Relaxed structures from a DFT study of cyclo[C(CH2CH3)(SiH)CHCHCHCH] adsorbed on Si-terminated CoSi2(111)

They can include metastable forms and reference structures, such as a clean host or a free molecule. Learned potentials proposed many of the starting structures, and made any amorphous part.

A slab (C7Co36H10Si73), relaxed in rev-vdW-DF2 with the first 54 atoms held:
126
Lattice="11.3475 0 0 -5.6737 9.8272 0 0 0 30" pbc="T T F"
Si 0 2.184 6
Si 3.783 2.184 6
Si 7.565 2.184 6
Si -1.891 5.46 6
Si 1.891 5.46 6
Si 5.674 5.46 6
Si -3.782 8.735 6
Si 0 8.735 6
Si 3.783 8.735 6
Co 1.891 1.092 6.772
Co 5.674 1.092 6.772
Co 9.456 1.092 6.772
Co 0 4.368 6.772
Co 3.783 4.368 6.772
Co 7.565 4.368 6.772
Co -1.891 7.643 6.772
Co 1.891 7.643 6.772
Co 5.674 7.643 6.772
Si 0 0 7.544
Si 3.783 0 7.544
Si 7.565 0 7.544
Si -1.891 3.276 7.544
Si 1.891 3.276 7.544
Si 5.674 3.276 7.544
Si -3.783 6.552 7.544
Si 0 6.552 7.544
Si 3.783 6.552 7.544
Si 1.891 1.092 9.088
Si 5.674 1.092 9.088
Si 9.456 1.092 9.088
Si 0 4.368 9.088
Si 3.783 4.368 9.088
Si 7.565 4.368 9.088
Si -1.891 7.643 9.088
Si 1.891 7.643 9.088
Si 5.674 7.643 9.088
Co 0 0 9.861
Co 3.783 0 9.861
Co 7.565 0 9.861
Co -1.891 3.276 9.861
Co 1.891 3.276 9.861
Co 5.674 3.276 9.861
Co -3.783 6.552 9.861
Co 0 6.552 9.861
Co 3.783 6.552 9.861
Si 0 2.184 10.633
Si 3.783 2.184 10.633
Si 7.565 2.184 10.633
Si -1.891 5.46 10.633
Si 1.891 5.46 10.633
Si 5.674 5.46 10.633
Si -3.782 8.735 10.633
Si 0 8.735 10.633
Si 3.783 8.735 10.633
Si -1.862 3.26 12.19
Si 1.92 3.263 12.183
Si 5.701 3.26 12.189
Si -3.763 6.532 12.192
Si 0.035 6.532 12.195
Si 3.808 6.532 12.191
Si -5.647 9.812 12.186
Si -1.864 9.824 12.194
Si 1.92 9.814 12.186
Co 0.027 2.17 12.943
Co 7.591 2.17 12.938
Co -1.869 5.447 12.933
Co 5.691 5.437 12.943
Co -3.758 8.721 12.931
Co 0.026 8.725 12.932
Co 3.808 8.722 12.939
Co 3.806 2.184 12.953
Co 1.922 5.436 12.956
Si 1.911 1.08 13.704
Si 5.692 1.083 13.709
Si 9.474 1.08 13.706
Si 0.016 4.356 13.708
Si 7.583 4.355 13.716
Si -1.871 7.634 13.706
Si 1.911 7.627 13.701
Si 5.692 7.628 13.702
Si 3.804 4.362 13.757
Si -0.003 2.165 15.245
Si 7.601 2.171 15.244
Si -1.875 5.45 15.245
Si -3.766 8.729 15.242
Si 0.02 8.733 15.243
Si 3.799 2.201 15.262
Si 1.926 5.434 15.274
Si 5.702 5.448 15.252
Si 3.802 8.735 15.252
Co 1.911 1.094 16.001
Co 5.688 1.097 16.013
Co 9.473 1.083 16.022
Co 0.015 4.362 16.01
Co 7.584 4.363 16.026
Co -1.877 7.637 16.009
Co 1.904 7.634 15.996
Co 5.694 7.63 16.002
Co 3.842 4.393 16.152
Si 1.82 3.247 16.725
Si -1.88 3.278 16.693
Si 5.75 3.26 16.71
Si -3.761 6.553 16.681
Si 0.002 6.557 16.665
Si 3.794 6.595 16.687
Si -5.656 9.815 16.68
Si -1.877 9.81 16.654
Si 1.898 9.816 16.688
Si 3.589 3.752 18.285
H 3.917 2.402 18.857
H 3.964 8.056 19.138
H 1.845 6.459 19.34
C 3.985 6.998 19.399
C 2.88 6.175 19.522
H 0.898 3.288 19.674
C 5.166 6.246 19.734
H 6.184 6.631 19.699
C 3.318 4.83 19.91
C 4.794 4.965 20.065
H 5.448 4.161 20.402
H 0.526 4.817 20.495
C 1.038 3.85 20.611
C 2.517 4.028 20.946
H 2.993 3.042 21.076
H 0.528 3.297 21.413
H 2.623 4.552 21.912

A slab (C7Co36H10Si73), relaxed in rev-vdW-DF2 with the first 54 atoms held:
126
Lattice="11.3475 0 0 -5.6737 9.8272 0 0 0 30" pbc="T T F"
Si 0 2.184 6
Si 3.783 2.184 6
Si 7.565 2.184 6
Si -1.891 5.46 6
Si 1.891 5.46 6
Si 5.674 5.46 6
Si -3.782 8.735 6
Si 0 8.735 6
Si 3.783 8.735 6
Co 1.891 1.092 6.772
Co 5.674 1.092 6.772
Co 9.456 1.092 6.772
Co 0 4.368 6.772
Co 3.783 4.368 6.772
Co 7.565 4.368 6.772
Co -1.891 7.643 6.772
Co 1.891 7.643 6.772
Co 5.674 7.643 6.772
Si 0 0 7.544
Si 3.783 0 7.544
Si 7.565 0 7.544
Si -1.891 3.276 7.544
Si 1.891 3.276 7.544
Si 5.674 3.276 7.544
Si -3.783 6.552 7.544
Si 0 6.552 7.544
Si 3.783 6.552 7.544
Si 1.891 1.092 9.088
Si 5.674 1.092 9.088
Si 9.456 1.092 9.088
Si 0 4.368 9.088
Si 3.783 4.368 9.088
Si 7.565 4.368 9.088
Si -1.891 7.643 9.088
Si 1.891 7.643 9.088
Si 5.674 7.643 9.088
Co 0 0 9.861
Co 3.783 0 9.861
Co 7.565 0 9.861
Co -1.891 3.276 9.861
Co 1.891 3.276 9.861
Co 5.674 3.276 9.861
Co -3.783 6.552 9.861
Co 0 6.552 9.861
Co 3.783 6.552 9.861
Si 0 2.184 10.633
Si 3.783 2.184 10.633
Si 7.565 2.184 10.633
Si -1.891 5.46 10.633
Si 1.891 5.46 10.633
Si 5.674 5.46 10.633
Si -3.782 8.735 10.633
Si 0 8.735 10.633
Si 3.783 8.735 10.633
Si 1.923 3.24 12.193
Si 9.465 3.249 12.185
Si 5.699 3.251 12.194
Si -3.756 6.533 12.186
Si 0.028 6.549 12.189
Si 3.804 6.537 12.183
Si -5.651 9.812 12.187
Si -1.861 9.809 12.189
Si 1.912 9.82 12.182
Co 0.019 2.166 12.935
Co -1.864 5.447 12.937
Co 1.918 5.43 12.922
Co 5.691 5.45 12.925
Co -3.761 8.717 12.933
Co 3.806 8.724 12.931
Co 3.813 2.154 12.956
Co 7.572 2.163 12.98
Co 0.024 8.739 12.976
Si 1.906 1.077 13.71
Si 9.467 1.077 13.718
Si 3.808 4.348 13.704
Si 0.016 4.352 13.686
Si 7.58 4.357 13.693
Si -1.872 7.635 13.708
Si 1.914 7.627 13.665
Si 5.69 7.633 13.705
Si 5.695 1.084 13.791
Si -0.006 2.166 15.243
Si 1.909 5.413 15.222
Si -1.877 5.471 15.239
Si 5.691 5.467 15.226
Si -3.776 8.706 15.225
Si 3.815 8.708 15.235
Si 7.582 2.138 15.312
Si 3.813 2.153 15.273
Si 0.031 8.754 15.304
Co 1.918 7.586 15.934
Co 1.889 1.081 16.02
Co 0.003 4.343 15.987
Co 3.802 4.346 16.015
Co 7.583 4.361 15.98
Co -1.874 7.643 16.023
Co 5.688 7.634 16.023
Co 9.484 1.033 16.061
Co 5.672 1.095 16.241
Si 5.693 3.339 16.645
Si 0.021 6.525 16.628
Si -1.899 3.341 16.739
Si 1.898 3.273 16.654
Si 3.796 6.525 16.669
Si 7.568 6.537 16.68
Si 1.944 9.712 16.727
Si -5.636 9.785 16.711
Si -1.951 9.799 16.65
Si 9.692 1.493 18.257
C 5.919 0.799 18.41
C 7.243 0.028 18.588
H 5.038 0.238 18.758
H -0.442 1.84 19.077
C 6.131 2.064 19.142
H 1.437 8.869 19.055
H 5.338 2.802 19.295
C 8.218 0.94 19.385
C 7.378 2.164 19.656
H 3.398 8.099 19.849
H 4.853 9.113 19.844
H 7.755 3.018 20.223
C 3.944 8.868 20.418
C 8.756 0.277 20.673
H 9.335 1.024 21.243
H 7.887 0.009 21.301
H 4.269 8.414 21.365

A slab (C7Co36H10Si73), relaxed in rev-vdW-DF2 with the first 54 atoms held:
126
Lattice="11.3475 0 0 -5.6737 9.8272 0 0 0 30" pbc="T T F"
Si 0 2.184 6
Si 3.783 2.184 6
Si 7.565 2.184 6
Si -1.891 5.46 6
Si 1.891 5.46 6
Si 5.674 5.46 6
Si -3.782 8.735 6
Si 0 8.735 6
Si 3.783 8.735 6
Co 1.891 1.092 6.772
Co 5.674 1.092 6.772
Co 9.456 1.092 6.772
Co 0 4.368 6.772
Co 3.783 4.368 6.772
Co 7.565 4.368 6.772
Co -1.891 7.643 6.772
Co 1.891 7.643 6.772
Co 5.674 7.643 6.772
Si 0 0 7.544
Si 3.783 0 7.544
Si 7.565 0 7.544
Si -1.891 3.276 7.544
Si 1.891 3.276 7.544
Si 5.674 3.276 7.544
Si -3.783 6.552 7.544
Si 0 6.552 7.544
Si 3.783 6.552 7.544
Si 1.891 1.092 9.088
Si 5.674 1.092 9.088
Si 9.456 1.092 9.088
Si 0 4.368 9.088
Si 3.783 4.368 9.088
Si 7.565 4.368 9.088
Si -1.891 7.643 9.088
Si 1.891 7.643 9.088
Si 5.674 7.643 9.088
Co 0 0 9.861
Co 3.783 0 9.861
Co 7.565 0 9.861
Co -1.891 3.276 9.861
Co 1.891 3.276 9.861
Co 5.674 3.276 9.861
Co -3.783 6.552 9.861
Co 0 6.552 9.861
Co 3.783 6.552 9.861
Si 0 2.184 10.633
Si 3.783 2.184 10.633
Si 7.565 2.184 10.633
Si -1.891 5.46 10.633
Si 1.891 5.46 10.633
Si 5.674 5.46 10.633
Si -3.782 8.735 10.633
Si 0 8.735 10.633
Si 3.783 8.735 10.633
Si -1.862 3.267 12.193
Si 1.923 3.257 12.187
Si 5.701 3.258 12.189
Si -3.756 6.537 12.189
Si 0.024 6.537 12.191
Si 3.811 6.532 12.186
Si -5.634 9.805 12.195
Si -1.865 9.809 12.182
Si 1.911 9.805 12.195
Co 0.028 2.168 12.931
Co 3.81 2.167 12.945
Co 7.594 2.169 12.931
Co 1.916 5.444 12.937
Co 5.697 5.443 12.939
Co -1.872 5.454 12.942
Co 3.813 8.717 12.93
Co -3.746 8.716 12.955
Co 0.012 8.72 12.956
Si 1.914 1.081 13.706
Si 5.697 1.081 13.712
Si 9.479 1.078 13.703
Si 0.017 4.359 13.7
Si 3.802 4.358 13.707
Si 7.585 4.355 13.714
Si 1.909 7.634 13.694
Si 5.699 7.631 13.71
Si -1.868 7.627 13.755
Si 0.025 2.172 15.243
Si 3.804 2.194 15.247
Si 7.585 2.171 15.243
Si 1.918 5.441 15.248
Si 5.68 5.434 15.244
Si 3.81 8.718 15.242
Si -1.88 5.439 15.251
Si -3.74 8.713 15.264
Si -0.008 8.718 15.277
Co 1.917 1.073 16.005
Co 5.695 1.081 16.015
Co 9.478 1.082 16.006
Co 0.01 4.356 15.998
Co 3.798 4.357 16.022
Co 7.583 4.351 16.024
Co 1.91 7.637 15.986
Co 5.705 7.626 16.015
Co -1.872 7.578 16.148
Si 3.825 0.08 16.743
Si -1.877 3.256 16.68
Si 1.896 3.268 16.68
Si 5.691 3.265 16.69
Si 0.056 6.52 16.682
Si 7.539 6.488 16.709
Si 3.793 6.551 16.685
Si 1.92 9.82 16.655
Si 5.675 9.821 16.659
Si -2.308 8.116 18.279
H -3.645 8.48 18.858
H 1.277 5.686 19.103
H 0.902 8.323 19.286
C 0.345 6.184 19.371
C 0.16 7.55 19.482
H -1.036 4.441 19.714
C -0.879 5.518 19.74
C -1.222 7.822 19.892
C -1.812 6.467 20.082
H -2.828 6.285 20.432
H 4.578 0.067 20.477
C -1.499 8.953 20.887
H -2.588 9.097 20.984
H 0.205 8.569 22.194
C -0.888 8.67 22.262
H -1.286 7.737 22.686
H -1.114 9.487 22.962

A slab (C7Co36H10Si73), relaxed in rev-vdW-DF2 with the first 54 atoms held:
126
Lattice="11.3475 0 0 -5.6737 9.8272 0 0 0 30" pbc="T T F"
Si 0 2.184 6
Si 3.783 2.184 6
Si 7.565 2.184 6
Si -1.891 5.46 6
Si 1.891 5.46 6
Si 5.674 5.46 6
Si -3.782 8.735 6
Si 0 8.735 6
Si 3.783 8.735 6
Co 1.891 1.092 6.772
Co 5.674 1.092 6.772
Co 9.456 1.092 6.772
Co 0 4.368 6.772
Co 3.783 4.368 6.772
Co 7.565 4.368 6.772
Co -1.891 7.643 6.772
Co 1.891 7.643 6.772
Co 5.674 7.643 6.772
Si 0 0 7.544
Si 3.783 0 7.544
Si 7.565 0 7.544
Si -1.891 3.276 7.544
Si 1.891 3.276 7.544
Si 5.674 3.276 7.544
Si -3.783 6.552 7.544
Si 0 6.552 7.544
Si 3.783 6.552 7.544
Si 1.891 1.092 9.088
Si 5.674 1.092 9.088
Si 9.456 1.092 9.088
Si 0 4.368 9.088
Si 3.783 4.368 9.088
Si 7.565 4.368 9.088
Si -1.891 7.643 9.088
Si 1.891 7.643 9.088
Si 5.674 7.643 9.088
Co 0 0 9.861
Co 3.783 0 9.861
Co 7.565 0 9.861
Co -1.891 3.276 9.861
Co 1.891 3.276 9.861
Co 5.674 3.276 9.861
Co -3.783 6.552 9.861
Co 0 6.552 9.861
Co 3.783 6.552 9.861
Si 0 2.184 10.633
Si 3.783 2.184 10.633
Si 7.565 2.184 10.633
Si -1.891 5.46 10.633
Si 1.891 5.46 10.633
Si 5.674 5.46 10.633
Si -3.782 8.735 10.633
Si 0 8.735 10.633
Si 3.783 8.735 10.633
Si -1.87 3.263 12.179
Si 1.917 3.272 12.188
Si 5.703 3.27 12.18
Si -3.753 6.534 12.191
Si 0.026 6.527 12.195
Si 3.812 6.537 12.193
Si -5.65 9.818 12.19
Si -1.865 9.815 12.187
Si 1.917 9.816 12.182
Co 0.028 2.181 12.938
Co 3.801 2.184 12.943
Co 5.701 5.449 12.943
Co 1.922 5.45 12.944
Co -3.758 8.726 12.941
Co 0.021 8.711 12.942
Co 3.804 8.721 12.94
Co 7.588 2.177 12.954
Co -1.867 5.441 12.953
Si 1.912 1.086 13.697
Si 5.688 1.082 13.651
Si 9.473 1.087 13.682
Si 0.028 4.362 13.707
Si 3.811 4.362 13.721
Si 7.58 4.353 13.734
Si -1.873 7.626 13.713
Si 1.914 7.638 13.717
Si 5.692 7.633 13.713
Si 0.03 2.176 15.239
Si -3.778 8.731 15.239
Si 3.791 2.202 15.26
Si 7.575 2.205 15.28
Si -1.889 5.416 15.268
Si 1.937 5.465 15.257
Si 5.691 5.471 15.252
Si 0.03 8.694 15.256
Si 3.814 8.731 15.258
Co 5.64 1.045 15.881
Co 1.897 1.101 16.009
Co 9.477 1.089 15.959
Co 0.028 4.365 16.007
Co 3.838 4.367 16.039
Co -1.877 7.604 16.024
Co 5.696 7.639 16.031
Co 1.925 7.666 16.033
Co 7.528 4.404 16.091
Si -1.929 9.787 16.585
Si -0.004 0.009 16.669
Si 7.56 0.052 16.736
Si 1.919 3.293 16.673
Si -3.781 6.583 16.711
Si 0.039 6.551 16.659
Si 3.785 6.557 16.701
Si -1.803 3.213 16.754
Si 5.683 3.184 16.772
Si 8.048 4.233 18.279
C 6.69 0.743 18.411
C 6.028 2.192 18.454
H 0.267 9.786 18.623
H 5.044 2.082 18.949
H -2.554 5.204 19.156
H 4.465 4.49 19.312
H 5.783 5.676 19.308
C 6.968 3.056 19.37
C 7.741 0.806 19.467
H 2.654 9.758 19.752
C 5.263 4.926 19.93
C 7.901 2.041 19.968
C 6.222 3.86 20.455
H 8.619 2.311 20.746
H 4.786 5.466 20.761
H 5.668 3.136 21.082
H 6.972 4.33 21.115
